Relaxed structures from a DFT study of interstitial Ti in ScAl7N8 (Cm)

They can include metastable forms and reference structures, such as a clean host or a free molecule. Learned potentials proposed many of the starting structures, and made any amorphous part.

A periodic cell (Al28N32Sc4Ti, charge -1, atomic moments summing to 0.8 μB), relaxed in r2SCAN:
65
Lattice="-5.0116 6.3218 5.4805 5.0116 6.3218 -5.4805 -5.0257 6.3218 -5.484" pbc="T T T"
Al -0.086 11.165 -8.087
N -0.575 9.482 -7.389
Al -2.498 9.485 -7.277
Al -2.456 12.675 -7.271
N -0.55 12.72 -7.236
N -2.834 6.368 -5.484
N 1.958 6.35 -5.461
N -2.855 12.619 -5.468
Al 0.05 6.346 -5.421
Al -4.981 9.476 -5.428
N -3.02 9.487 -5.436
Sc 0.044 9.483 -5.434
N 2.107 9.479 -5.446
Sc -4.948 12.856 -5.435
Sc -4.921 18.725 -5.427
Al -2.267 14.12 -4.554
N -0.563 7.821 -4.489
N -5.566 7.918 -4.547
Al -2.441 7.901 -4.538
Al 2.599 7.9 -4.527
N -5.567 11.034 -4.549
Al -2.444 11.073 -4.536
N -0.566 11.147 -4.487
N -5.814 14.316 -4.333
N -5.826 17.289 -4.311
Ti -4.129 15.817 -4.094
N -3.13 7.848 -2.765
Al -5.002 7.905 -2.785
Al -4.999 11.061 -2.786
N -3.127 11.119 -2.764
N -3.101 4.725 -2.719
Al 0.013 7.903 -2.717
N 1.942 7.909 -2.703
Al 0.016 11.06 -2.712
N -3.092 14.242 -2.729
Al 0.037 4.785 -2.623
N 1.918 4.761 -2.616
Al -5.087 14.131 -2.624
N -0.806 9.48 -2.089
N -5.552 9.484 -2.031
Al -2.662 9.482 -1.974
N -0.638 6.358 -1.875
N -0.633 12.603 -1.866
Al -2.419 3.162 -1.781
N -0.528 3.159 -1.789
Al -2.508 6.322 -1.823
Al -7.476 9.481 -1.771
Al -7.458 12.62 -1.801
N -5.554 12.575 -1.77
Al -2.505 12.643 -1.817
Al -0.745 9.488 -0.225
N -2.872 9.484 -0.051
N -3.043 6.29 0.019
Sc -5.174 9.481 0.004
Al -4.948 6.294 0.064
N -7.297 9.465 0.09
Al -7.32 11.16 0.904
Al -2.414 4.735 0.954
Al -2.623 7.874 1.011
Al -2.628 11.093 1.017
N -5.402 7.734 1.094
N -5.429 11.226 1.086
N -3.065 4.734 2.777
Al -4.963 7.854 2.868
N -3.083 7.889 2.857

A periodic cell (Al28N32Sc4Ti, charge -2), relaxed in r2SCAN:
65
Lattice="-5.0116 6.3218 5.4805 5.0116 6.3218 -5.4805 -5.0257 6.3218 -5.484" pbc="T T T"
Al -0.04 11.017 -8.148
Al -2.575 9.485 -7.359
N -0.705 9.454 -7.412
Al 2.454 9.492 -7.31
N -0.624 12.591 -7.273
Al -2.48 12.62 -7.249
N -3.252 9.693 -5.633
N 1.991 9.505 -5.528
Al 0 12.609 -5.476
N -3.048 12.67 -5.459
N -3.064 15.834 -5.411
Al -4.993 15.853 -5.411
Sc -0.46 9.204 -5.344
Al -2.523 11.067 -4.582
Al -2.506 14.234 -4.57
Ti -3.186 7.914 -4.527
Al 2.33 7.942 -4.539
N -5.661 8.065 -4.494
N -5.71 11.019 -4.543
N -0.637 11.136 -4.534
N -5.65 14.327 -4.537
N 0.464 7.58 -4.397
N -5.634 17.259 -4.415
Al -1.199 6.882 -4.015
Al 0.007 4.78 -2.771
N 1.881 4.795 -2.779
N -3.13 11.035 -2.793
Al -5.026 11.064 -2.82
Al 0.032 11.129 -2.791
N -3.132 14.244 -2.773
Al -5.036 14.27 -2.772
N -3.167 4.718 -2.707
Al -5.277 7.964 -2.648
Al 0.289 8.053 -2.592
N 2.149 7.967 -2.517
N -3.45 7.971 -2.431
N -0.662 6.434 -2.067
N -0.659 12.695 -2.106
Al -2.484 12.626 -2.023
N -0.626 3.2 -1.93
Al -2.664 6.384 -1.914
Al -2.454 9.448 -1.919
N -5.71 9.627 -1.897
N -5.526 12.654 -1.906
Al -7.539 9.636 -1.763
N -0.485 9.57 -1.772
Al -7.496 12.703 -1.792
N -8.373 12.413 -0.211
N -2.773 12.504 -0.162
Al -4.66 12.578 -0.219
Al -0.136 3.232 -0.056
Sc -0.094 6.337 -0.053
Sc -0.336 12.632 -0.073
N -3.065 6.321 -0.012
Sc -5.041 9.545 -0.014
N -2.972 9.495 -0.027
Al -2.569 4.71 0.889
N -5.632 7.837 0.901
Al -2.511 7.918 0.892
Al -2.439 10.989 0.933
Al -7.664 11.174 0.935
N -5.649 11.332 0.922
N -3.095 4.796 2.703
Al -5.013 7.921 2.668
N -3.121 7.918 2.694

A periodic cell (Al28N32Sc4Ti, charge -2, atomic moments summing to 1.3 μB), relaxed in r2SCAN:
65
Lattice="-5.0116 6.3218 5.4805 5.0116 6.3218 -5.4805 -5.0257 6.3218 -5.484" pbc="T T T"
Al -0.034 11.022 -8.153
N -0.717 9.448 -7.405
Al -2.59 9.499 -7.368
Al 2.458 9.468 -7.303
N -0.621 12.597 -7.267
Al -2.48 12.63 -7.248
N -3.243 9.693 -5.637
N 1.945 9.494 -5.53
Al -0.002 12.617 -5.47
N -3.052 12.675 -5.46
Sc -0.388 9.265 -5.362
Al -4.987 15.848 -5.42
N -3.064 15.834 -5.411
Al -2.537 11.074 -4.585
Al -2.511 14.236 -4.565
Ti -3.238 7.871 -4.494
Al 2.33 7.935 -4.535
N -5.725 8.104 -4.475
N -5.706 11.026 -4.547
N -0.645 11.138 -4.527
N -5.648 14.322 -4.54
N 0.414 7.575 -4.42
N -5.614 17.253 -4.421
Al -1.211 6.83 -3.972
Al 0.011 4.768 -2.764
N 1.887 4.806 -2.777
Al -5.029 11.064 -2.816
N -3.127 11.054 -2.785
Al 0.028 11.131 -2.782
N -3.132 14.231 -2.767
Al -5.034 14.267 -2.773
N -3.173 4.669 -2.684
Al -5.254 7.96 -2.659
Al 0.282 8.049 -2.59
N 2.123 7.965 -2.524
N -3.425 8.032 -2.396
N -0.671 6.436 -2.08
N -0.638 12.694 -2.081
Al -2.71 6.379 -1.951
Al -2.459 12.633 -2.003
N -0.623 3.194 -1.919
Al -2.47 9.496 -1.861
N -5.715 9.626 -1.893
Al -7.511 12.653 -1.904
N -5.539 12.663 -1.888
Al -7.543 9.63 -1.765
N -0.501 9.564 -1.784
N -8.277 12.404 -0.311
Al -4.64 12.544 -0.212
Sc -0.1 6.337 -0.072
N -2.767 12.518 -0.149
Al -0.115 3.219 -0.048
N -3.067 6.321 -0.022
Sc -5.051 9.539 -0.009
N -2.975 9.521 0.002
Sc -0.247 12.653 -0.028
Al -2.564 4.698 0.858
N -5.635 7.834 0.913
Al -2.511 7.926 0.877
Al -2.418 11.011 0.94
Al -7.697 11.208 0.943
N -5.639 11.323 0.931
N -3.104 4.762 2.654
Al -5.007 7.916 2.681
N -3.111 7.921 2.677

A periodic cell (Al56N64Sc8Ti, charge +4), relaxed in r2SCAN:
129
Lattice="-10.0372 -6.3218 -0.0035 10.0372 -6.3218 0.0035 0.0141 -6.3218 10.9645" pbc="T T T"
N -2.915 -9.484 0.002
Al 0.081 -9.484 0.021
N 2.186 -9.484 0.033
N -7.942 -6.334 0.004
Sc -0.008 -6.296 0.002
N 2.096 -6.314 0.007
Sc -0.009 -0.03 0.002
N -3.073 -3.164 0.116
Al -2.43 -11.024 0.942
Al -2.431 -7.945 0.942
Al 6.683 -7.747 0.907
Al -3.363 -4.9 0.902
Al 2.584 -11.134 0.97
N -0.523 -10.984 0.975
N -0.524 -7.984 0.975
Al -7.458 -7.907 0.958
N -5.607 -7.852 1.013
Al 2.585 -7.834 0.971
N 4.651 -7.738 0.992
N -5.386 -4.909 0.987
N 4.43 -4.795 1.016
Al 2.578 -4.74 0.962
N -0.448 -4.532 0.998
N -0.458 -1.794 0.997
Ti -1.55 -3.168 1.585
N -3.042 -11.089 2.746
Al 0.074 -11.036 2.746
N -3.042 -7.879 2.747
Al 0.075 -7.933 2.746
Al 0.14 -14.166 2.812
Al -4.952 -11.07 2.756
N 2.005 -11.062 2.758
N -8.054 -7.929 2.776
Al -4.951 -7.898 2.756
N 2.005 -7.906 2.759
N 6.947 -7.941 2.761
Al 0.144 -4.803 2.814
N -3.09 -4.706 2.755
N 1.986 -4.718 2.781
Al 4.979 -11.09 2.861
Al 4.98 -7.878 2.861
N -0.746 -3.164 3.437
N -0.584 -9.484 3.535
Al -2.478 -9.484 3.643
N -5.628 -6.347 3.566
N 4.411 -6.299 3.57
Al 2.539 -12.654 3.682
Al -2.409 -12.63 3.663
N -0.494 -12.639 3.658
Al -7.389 -9.484 3.685
N -5.494 -9.484 3.671
Al 2.567 -9.484 3.69
N 4.499 -9.484 3.704
Al -2.407 -6.339 3.663
N -0.493 -6.33 3.658
Al 2.54 -6.314 3.683
Al 7.335 -9.484 3.834
Sc -0.01 -3.162 5.449
N -2.923 -12.655 5.476
Sc -4.997 -12.637 5.503
Al 0.052 -12.646 5.53
N 1.99 -12.649 5.504
N -7.986 -9.484 5.472
Al -4.946 -9.484 5.512
N -2.995 -9.484 5.499
Sc -0.008 -9.484 5.493
N 2.066 -9.484 5.49
Sc -4.997 -6.332 5.502
N -2.923 -6.313 5.476
Al 0.053 -6.323 5.53
N 1.99 -6.32 5.504
Al 5.004 -9.485 5.587
N 6.966 -9.484 5.601
Al 2.563 -14.24 6.421
Al -2.449 -11.077 6.432
Al 2.546 -11.057 6.431
Al -7.474 -11.05 6.417
Al -2.449 -7.891 6.432
Al 2.546 -7.911 6.431
Al -2.446 -14.196 6.459
N -0.564 -14.156 6.461
N -0.573 -11.169 6.473
Al 7.591 -11.094 6.462
N -5.59 -10.965 6.455
N 4.426 -10.988 6.479
N -5.589 -8.002 6.455
N 4.426 -7.981 6.479
N -0.574 -7.799 6.474
N -0.564 -4.811 6.46
N -3.051 -14.241 8.242
Al 0.045 -14.212 8.229
N 1.944 -14.204 8.229
Al -9.992 -11.078 8.226
N -8.093 -11.087 8.225
Al -4.974 -11.06 8.2
Al 0.04 -11.093 8.216
N 1.939 -11.069 8.242
Al 5.082 -11.042 8.213
N 6.987 -11.05 8.246
Al -4.974 -7.909 8.2
Al 0.04 -7.876 8.216
N 1.94 -7.9 8.242
Al 5.082 -7.928 8.212
N -3.068 -11.05 8.264
N -3.068 -7.919 8.264
Al 2.502 -15.806 9.049
N -0.606 -12.648 9.049
N -5.643 -9.484 8.951
N 4.452 -9.485 9.017
N -0.606 -6.321 9.049
Al -2.402 -15.806 9.147
Al -7.466 -12.653 9.107
N -5.559 -12.656 9.098
Al -2.493 -12.659 9.111
Al 2.572 -12.637 9.11
N 4.479 -12.635 9.103
Al 7.544 -12.632 9.115
N -0.527 -9.484 9.135
Al 2.594 -9.485 9.065
N -0.468 -15.806 9.158
Al -2.444 -9.485 9.153
Al 0.294 -9.483 10.798
Sc 4.708 -15.805 10.887
Al -5.071 -12.802 10.891
N -3.098 -12.751 10.929
Al 4.968 -12.49 10.897
N 6.941 -12.541 10.933
N 2.118 -9.484 10.942
Sc -4.974 -15.807 10.955

A periodic cell (Al56N64Sc8Ti, charge +2, atomic moments summing to 1.6 μB), relaxed in r2SCAN:
129
Lattice="-10.0372 -6.3218 -0.0035 10.0372 -6.3218 0.0035 0.0141 -6.3218 10.9645" pbc="T T T"
Al 0.016 -9.483 0.018
N 1.978 -9.483 0.01
Al -4.964 -6.299 -0.002
N -3.035 -6.329 0
Sc 0.013 -6.304 0.004
Al 5.074 -6.345 0.001
N 7.003 -6.316 0.003
Sc 0.013 -0.018 0.003
N 2.364 -3.161 0.074
Al -2.489 -11.031 0.935
Al 2.564 -11.048 0.937
Al -2.489 -7.934 0.935
Al 2.564 -7.917 0.937
Al -7.326 -7.772 0.898
Al 2.712 -4.873 0.901
N -0.593 -10.985 0.975
N -0.593 -7.98 0.974
N -5.5 -7.75 1.003
N 4.468 -7.839 0.978
Al 7.48 -7.818 1.005
N 4.537 -4.894 1.006
N -5.57 -4.805 0.975
Al -2.558 -4.826 1.002
N -0.657 -4.645 1.038
N -0.656 -1.678 1.038
Ti 0.901 -3.162 1.538
Al 0.023 -11.012 2.735
N 1.934 -11.046 2.746
Al 0.023 -7.954 2.734
N -8.151 -7.922 2.711
N 1.934 -7.92 2.746
N 1.885 -4.722 2.715
Al -4.964 -11.088 2.761
N -3.075 -11.069 2.761
Al -4.965 -7.878 2.762
N -3.076 -7.897 2.762
Al 5.017 -7.884 2.765
N 6.94 -7.872 2.794
Al -5.021 -4.759 2.762
N -3.097 -4.771 2.79
Al -0.108 -14.082 2.86
Al -0.109 -4.884 2.861
N -0.633 -9.483 3.546
N -5.673 -6.329 3.539
N 4.364 -6.314 3.542
N -0.601 -3.161 3.489
Al 2.49 -12.63 3.642
Al -2.509 -9.483 3.646
Al 2.489 -6.336 3.642
Al -2.486 -12.601 3.694
N -0.57 -12.555 3.72
Al -7.432 -9.483 3.707
N -5.548 -9.483 3.652
Al 2.569 -9.483 3.669
N 4.488 -9.483 3.67
Al 7.502 -9.483 3.652
Al -2.487 -6.364 3.694
N -0.57 -6.41 3.72
N -2.985 -12.647 5.491
N 1.972 -12.638 5.494
Sc 4.979 -12.642 5.487
N -8.004 -9.483 5.478
Al -4.991 -9.483 5.513
N -3.041 -9.483 5.497
Sc -0.021 -9.483 5.483
N 2.049 -9.483 5.484
Al 5.047 -9.482 5.517
N 7.019 -9.482 5.496
Sc 10.007 -9.482 5.493
N -2.985 -6.318 5.491
N 1.972 -6.327 5.495
Sc 4.979 -6.323 5.487
Al 0.03 -12.621 5.551
Al 0.03 -6.344 5.551
Al -2.474 -14.205 6.431
Al 2.53 -14.237 6.426
Al -2.483 -11.088 6.41
Al 7.564 -11.081 6.435
Al -7.508 -11.05 6.423
Al 2.546 -11.037 6.437
Al -2.484 -7.878 6.41
Al 2.546 -7.928 6.437
N -0.587 -14.125 6.471
N -0.602 -11.149 6.484
N -5.632 -10.965 6.455
N 4.427 -10.968 6.471
N -5.632 -8 6.455
N 4.428 -7.997 6.47
N -0.603 -7.816 6.484
N -0.587 -4.839 6.471
Al -4.972 -14.242 8.218
N -3.07 -14.236 8.233
Al 0.025 -14.208 8.239
N 1.935 -14.209 8.236
Al 5.008 -14.226 8.211
Al -10.012 -11.079 8.235
N -8.102 -11.078 8.232
Al -5.029 -11.062 8.207
N -3.128 -11.082 8.205
Al 0.026 -11.083 8.229
N 6.968 -11.052 8.237
Al 5.066 -11.045 8.222
N -3.128 -7.884 8.205
Al 0.026 -7.882 8.229
N 1.928 -11.062 8.258
N 1.929 -7.904 8.257
N -0.623 -12.636 9.046
N -5.635 -9.483 9.029
Al -2.558 -9.483 8.954
N -0.641 -9.483 9.045
N 4.436 -9.483 8.999
N -0.622 -6.329 9.045
Al -2.45 -15.805 9.14
N -0.527 -15.804 9.144
Al 2.505 -15.804 9.121
Al -2.506 -12.651 9.109
Al -7.456 -12.643 9.121
N -5.544 -12.65 9.136
Al 2.582 -12.644 9.124
N 4.494 -12.637 9.139
Al 7.531 -12.637 9.113
Al 2.561 -9.483 9.134
N -7.935 -12.61 10.95
Sc -4.958 -9.483 10.934
N -2.803 -9.483 10.935
Al -0.876 -9.483 10.853
N -2.979 -15.805 10.957
N 2.103 -12.678 10.953
Sc 4.953 -9.483 10.963

A periodic cell (Al56N64Sc8Ti, atomic moments summing to 1.5 μB), relaxed in r2SCAN:
129
Lattice="-10.0372 -6.3218 -0.0035 10.0372 -6.3218 0.0035 0.0141 -6.3218 10.9645" pbc="T T T"
N -2.99 -9.483 0.006
Al -0.007 -9.484 0.026
N 1.96 -9.482 0.007
Al 5.064 -6.362 0.003
Al -4.972 -6.28 0
Sc 0.036 -6.193 0.021
Sc 4.878 -3.161 0.019
Sc 0.039 -0.133 0.021
N 2.648 -3.161 0.133
Al -2.485 -11.051 0.923
Al 2.551 -11.042 0.935
Al -2.487 -7.915 0.924
Al 2.55 -7.922 0.935
Al -7.299 -7.767 0.913
Al 2.738 -4.875 0.918
N -0.583 -11.018 0.958
N -0.584 -7.948 0.958
N 4.453 -7.858 0.985
Al 7.463 -7.852 1.004
N -5.462 -7.707 1.026
N 4.575 -4.936 1.029
N -5.583 -4.784 0.981
Al -2.572 -4.788 0.998
N -0.747 -4.654 1.109
N -0.752 -1.663 1.117
Ti 0.882 -3.156 1.326
Al 0.011 -11.029 2.723
N -8.152 -7.911 2.711
Al 0.011 -7.935 2.722
N 1.885 -4.73 2.714
Al -4.953 -11.096 2.768
N -3.063 -11.076 2.768
Al 4.994 -11.075 2.772
N 1.925 -11.046 2.751
Al -4.954 -7.868 2.769
N -3.063 -7.889 2.768
N 1.925 -7.919 2.751
Al 4.992 -7.889 2.772
N 6.894 -7.883 2.806
N -3.141 -4.759 2.8
Al -0.094 -4.845 2.848
Al -0.095 -14.118 2.851
N -0.628 -9.482 3.536
N -0.619 -3.16 3.533
Al 2.477 -12.639 3.64
N -5.554 -9.482 3.643
Al -2.505 -9.482 3.639
N -5.683 -6.325 3.551
Al 2.477 -6.326 3.639
N 4.354 -6.316 3.554
Al -2.482 -12.623 3.684
N -0.567 -12.577 3.72
Al -7.462 -9.482 3.656
Al 2.542 -9.482 3.675
N 4.455 -9.482 3.682
Al 7.492 -9.482 3.654
N -0.566 -6.385 3.718
Al -2.481 -6.341 3.684
N -2.99 -12.652 5.486
Al 0.023 -12.633 5.541
N 1.964 -12.635 5.499
Sc 4.975 -12.639 5.489
N -8.011 -9.482 5.459
Al -5.007 -9.482 5.5
N -3.048 -9.482 5.492
Sc -0.041 -9.482 5.485
N 2.029 -9.482 5.494
Al 5.031 -9.482 5.519
N 7 -9.482 5.506
Sc 10.002 -9.483 5.509
N -2.99 -6.312 5.486
Al 0.022 -6.332 5.54
N 1.964 -6.329 5.498
Sc 4.975 -6.325 5.489
Al -2.482 -14.206 6.437
Al 2.513 -14.239 6.416
Al -2.488 -11.091 6.411
Al 7.556 -11.08 6.44
Al -7.524 -11.047 6.413
N -5.652 -10.962 6.443
N -5.651 -8.002 6.442
Al -2.488 -7.874 6.41
Al 2.532 -7.931 6.45
N -0.596 -14.125 6.483
N -0.609 -11.168 6.46
Al 2.532 -11.033 6.451
N 4.415 -10.969 6.471
N 4.415 -7.996 6.47
N -0.608 -7.797 6.46
N -0.596 -4.84 6.483
N -3.079 -14.234 8.236
N 1.923 -14.207 8.231
Al 4.98 -14.218 8.201
N -8.114 -11.079 8.227
Al -5.057 -11.069 8.197
N -3.173 -11.104 8.185
Al 0 -11.074 8.218
N 6.958 -11.054 8.24
Al 5.054 -11.041 8.226
N -3.173 -7.862 8.185
Al 0.001 -7.893 8.22
Al 5.055 -7.924 8.225
Al 0.008 -14.197 8.257
N 1.912 -11.055 8.267
N 1.913 -7.908 8.265
Al 0.008 -4.77 8.258
Al -2.632 -9.483 8.93
N -0.791 -9.484 8.854
N -5.654 -9.483 9.015
N 4.435 -9.482 8.983
N -0.541 -15.805 9.143
Al 2.486 -15.804 9.122
N -5.559 -12.651 9.13
Al -7.468 -12.647 9.128
Al -2.52 -12.643 9.117
N -0.64 -12.624 9.051
Al 2.569 -12.639 9.132
N 4.477 -12.635 9.133
Al 7.517 -12.645 9.121
N -0.64 -6.343 9.052
Al -2.469 -15.805 9.156
Al 2.53 -9.481 9.209
Al -0.745 -9.477 10.707
Sc -4.96 -9.482 10.925
N -2.819 -9.481 10.892
N 2.14 -12.689 10.956
N 6.994 -12.656 10.963
N -7.894 -12.596 10.951
N -3.042 -12.63 10.96

A periodic cell (Al56N64Sc8Ti, charge -2), relaxed in r2SCAN:
129
Lattice="-10.0372 -6.3218 -0.0035 10.0372 -6.3218 0.0035 0.0141 -6.3218 10.9645" pbc="T T T"
Sc -0.02 -12.637 0.015
Sc -4.993 -9.486 0.045
N -2.925 -9.491 0.017
Al 0.001 -9.471 0.046
N 1.928 -9.475 0.031
N -7.99 -6.309 0.018
Al -4.976 -6.309 0.02
N -3.013 -6.335 0.026
N 2.039 -6.344 0.041
N 7.019 -6.317 0.042
N -2.88 -3.131 0.017
Al 5.069 -6.338 0.064
Al 0.057 -3.141 0.079
N 2.004 -3.144 0.074
Al 2.561 -11.051 0.934
Al -7.469 -7.878 0.945
Al -2.459 -7.911 0.95
Al -2.448 -4.714 0.937
Al -2.464 -11.054 0.975
N -0.586 -10.961 0.998
N -0.582 -7.978 1.001
Al 2.549 -7.906 0.973
Al 7.592 -7.912 0.971
N -5.593 -7.792 0.981
N 4.442 -7.844 0.99
N -5.588 -4.804 0.959
Al 2.544 -4.765 0.967
N 4.426 -4.847 0.995
N -0.558 -4.657 0.997
N -0.565 -1.665 1.008
N 1.97 -11.054 2.742
N -8.079 -7.926 2.733
Al -4.953 -7.887 2.731
N -3.065 -7.89 2.734
Al -4.956 -4.719 2.724
Al 0.056 -1.611 2.735
N -3.1 -11.084 2.76
Al 0.058 -11.028 2.755
Al 0.013 -7.947 2.795
N 1.913 -7.932 2.759
Al 5.065 -7.88 2.763
N 6.978 -7.879 2.75
Al 5.034 -4.777 2.764
N -3.053 -4.736 2.75
Al 0.009 -4.738 2.772
N 1.906 -4.728 2.768
Al 2.632 -12.659 3.533
N -5.552 -6.303 3.472
N 4.315 -6.329 3.481
N -0.46 -12.662 3.619
N -5.588 -9.473 3.636
Al -2.509 -9.492 3.636
N -0.634 -9.505 3.559
Al 2.459 -6.336 3.626
N -0.617 -3.155 3.569
Al -2.424 -12.618 3.732
Al -7.49 -9.487 3.656
Al 2.539 -9.479 3.716
N 4.493 -9.478 3.676
Al 7.515 -9.459 3.66
Al -2.475 -6.325 3.683
N -0.543 -6.327 3.684
N -3.267 -12.882 5.33
Al 0.411 -12.722 5.293
N 2.28 -12.787 5.357
N -3.131 -9.292 5.392
Sc -0.075 -15.771 5.52
Sc 4.897 -12.62 5.485
N -8.017 -9.492 5.491
N 1.988 -9.468 5.471
Al 5.007 -9.494 5.544
N 6.999 -9.514 5.524
Al -5.021 -9.413 5.47
Al 0.027 -6.359 5.526
Sc 4.797 -6.361 5.46
N -3.015 -6.294 5.495
N 1.997 -6.318 5.512
Sc -0.436 -9.745 5.646
Al 2.608 -14.283 6.44
Al -2.612 -14.185 6.421
N -0.602 -13.973 6.445
Al 7.537 -11.092 6.444
Al -7.495 -11.041 6.433
Al 2.478 -7.98 6.43
Al -2.49 -7.862 6.44
Ti -3.108 -11.048 6.491
Al 2.374 -11.048 6.45
N 4.367 -10.965 6.509
N -5.58 -10.915 6.5
N -5.588 -7.994 6.516
N 4.365 -8.042 6.528
N -0.601 -7.81 6.494
N -0.595 -4.833 6.472
N 0.48 -11.392 6.576
Al -1.165 -12.119 6.966
Al -5.018 -14.231 8.248
Al 0.059 -14.187 8.232
N 1.929 -14.17 8.237
N -8.113 -11.062 8.249
Al 0.025 -7.864 8.235
Al 0.013 -4.754 8.23
N -3.12 -14.263 8.274
N 6.943 -11.053 8.261
Al -5.172 -11.004 8.336
Al 5.007 -11.037 8.25
Al -4.973 -7.925 8.256
N -3.076 -7.914 8.269
N 1.926 -7.889 8.273
Al 0.323 -10.935 8.388
N 2.164 -11.031 8.457
N -3.378 -10.984 8.6
N -0.617 -12.551 8.928
N -0.631 -6.298 9.044
Al -2.467 -15.806 9.146
N -0.527 -15.769 9.13
Al -2.592 -12.587 9.078
Al 7.515 -12.643 9.143
Al -2.378 -9.513 9.102
N 4.456 -9.454 9.101
N -5.762 -9.408 9.069
Al 2.444 -15.769 9.156
Al -7.501 -12.65 9.155
N -5.621 -12.664 9.172
N 4.545 -12.66 9.191
Al 2.651 -12.648 9.213
N -0.443 -9.433 9.217
Al 2.599 -9.419 9.215
Sc -0.028 -12.648 10.934
Sc -4.932 -9.481 10.919

A periodic cell (Al56N64Sc8Ti, charge -3, atomic moments summing to 0.6 μB), relaxed in r2SCAN:
129
Lattice="-10.0372 -6.3218 -0.0035 10.0372 -6.3218 0.0035 0.0141 -6.3218 10.9645" pbc="T T T"
Al -0.055 -9.51 0.033
Sc 5.088 -9.286 0.026
N -8.034 -6.292 -0.003
Al -4.998 -6.304 0.032
N -3.027 -6.337 0.011
Sc 4.749 -3.381 0.134
Al 7.558 -7.96 0.84
Al -2.647 -11.072 0.92
Al 2.542 -11.091 0.925
Al -2.521 -7.951 0.921
Al -7.509 -7.861 0.926
Al 3.725 -5.947 0.908
N 5.435 -5.26 0.889
Al -2.427 -4.776 0.937
N -0.651 -10.931 1.038
N -0.616 -7.999 1.007
Al 2.305 -8.043 0.993
N -5.609 -7.798 0.967
N -5.6 -4.787 0.968
N -0.503 -4.629 1.034
N -0.608 -1.666 1.023
N 4.116 -7.789 1.13
Ti 1.932 -4.478 1.124
Al -4.935 -11.069 2.723
Al -0.001 -11.035 2.744
Al -5.006 -7.882 2.723
N 6.899 -7.861 2.709
N -3.091 -4.751 2.744
Al -5.013 -4.748 2.716
Al 0.017 -1.592 2.739
N 1.929 -11.041 2.764
N -8.116 -7.908 2.766
N -3.098 -7.89 2.755
Al -0.058 -7.912 2.784
N 1.823 -7.926 2.837
Al 4.996 -7.858 2.755
N -3.019 -11.06 2.867
Al -0.148 -4.698 2.871
N 1.668 -4.685 3.134
N -5.649 -6.311 3.544
Al 2.499 -12.64 3.638
Al -7.385 -9.49 3.612
N -0.64 -9.48 3.583
Al 7.449 -9.436 3.626
Al 2.466 -6.285 3.636
N 4.366 -6.287 3.561
N -0.743 -3.088 3.573
Al -2.429 -12.643 3.653
N -0.511 -12.647 3.677
N -5.471 -9.459 3.702
Al -2.512 -9.478 3.666
Al 2.559 -9.482 3.669
N 4.482 -9.475 3.676
Al -2.505 -6.33 3.659
N -0.627 -6.337 3.691
Sc -9.947 -9.463 5.415
N -2.937 -12.663 5.484
Al 0.047 -12.661 5.511
Sc -5.009 -12.637 5.479
N 2.011 -12.643 5.51
Sc 4.998 -12.641 5.495
Al -4.955 -9.468 5.539
N -3.007 -9.478 5.52
Sc 0.017 -9.496 5.482
N 2.088 -9.491 5.499
Al 5.036 -9.472 5.519
N 6.965 -9.466 5.483
N -7.883 -9.439 5.494
N -2.971 -6.307 5.483
Al 0.057 -6.309 5.492
N 2.005 -6.328 5.523
Al -2.456 -14.224 6.426
Al -2.456 -11.091 6.42
Al 2.566 -11.051 6.445
Al -7.441 -11.03 6.408
Al 7.589 -11.037 6.375
Al -2.437 -7.884 6.387
Al 2.585 -7.909 6.417
N -0.558 -7.804 6.421
N -0.558 -4.789 6.409
N -0.564 -14.159 6.464
Al 2.599 -14.232 6.46
N -0.572 -11.177 6.461
N -5.562 -10.966 6.481
N 4.442 -10.957 6.477
N -5.556 -7.988 6.516
N 4.459 -7.985 6.483
N -3.079 -14.236 8.227
Al 0.042 -14.208 8.234
N 1.955 -14.209 8.246
N -3.081 -11.062 8.217
Al 0.041 -11.092 8.22
N 1.943 -11.089 8.242
Al -9.933 -11.028 8.165
N -8.044 -11.044 8.209
Al 5.084 -11.027 8.235
N 7.002 -11.038 8.179
N -3.002 -7.904 8.181
Al 0.115 -7.9 8.165
N 1.996 -7.893 8.191
Al -4.99 -14.248 8.268
Al -4.99 -11.045 8.258
Al -4.917 -7.921 8.286
Al 7.766 -12.62 8.925
N -0.431 -6.304 8.871
N -0.634 -12.642 9.005
N -0.537 -15.806 9.129
Al 2.531 -15.799 9.143
N -5.548 -12.64 9.148
Al -2.512 -12.647 9.118
N 4.539 -12.616 9.104
N -5.626 -9.484 9.06
Al -2.423 -9.493 9.095
N -0.526 -9.473 9.058
Al 2.52 -9.476 9.111
N 4.407 -9.492 9.057
Al -2.473 -15.803 9.163
Al -7.488 -12.64 9.155
Al 2.62 -12.645 9.155
Al 5.745 -12.99 10.664
N 7.602 -12.62 10.753
N 1.824 -9.255 10.825
N -3.016 -15.78 10.944
N 2.037 -12.788 10.934
Sc 9.857 -12.604 10.944
N -2.786 -9.612 10.914
Al -0.086 -9.406 10.931
N 1.896 -15.877 10.957
Sc -0.01 -12.654 10.955
